Relaxed crystal structures

Pb4TiO6 (Cc), relaxed in r2SCAN:
{"group": "Cc", "cell": {"a": 10.352, "b": 6.682, "c": 12.624, "beta": 106.59}, "sites": [["Pb", "4a", 0, 0.1479, 0], ["Pb", "4a", 0.0874, 0.3213, 0.3083], ["Pb", "4a", 0.2332, 0.2401, 0.6434], ["Pb", "4a", 0.3548, 0.1633, 0.9696], ["Ti", "4a", 0.3621, 0.2651, 0.2277], ["O", "4a", 0.0042, 0.3694, 0.8143], ["O", "4a", 0.073, 0.2791, 0.4838], ["O", "4a", 0.2187, 0.1066, 0.1679], ["O", "4a", 0.3084, 0.4192, 0.329], ["O", "4a", 0.3952, 0.4001, 0.1093], ["O", "4a", 0.3936, 0.1208, 0.5697]]}

CeTeO5 (C2/c), relaxed in r2SCAN:
{"group": "C2/c", "cell": {"a": 8.861, "b": 6.521, "c": 7.614, "beta": 115.48}, "sites": [["Ce", "4e", 0, 0.4638, 0.25], ["Te", "4a", 0, 0, 0], ["O", "4e", 0, 0.0787, 0.25], ["O", "8f", 0.01, 0.29, 0.9712], ["O", "8f", 0.2351, 0.0171, 0.6205]]}
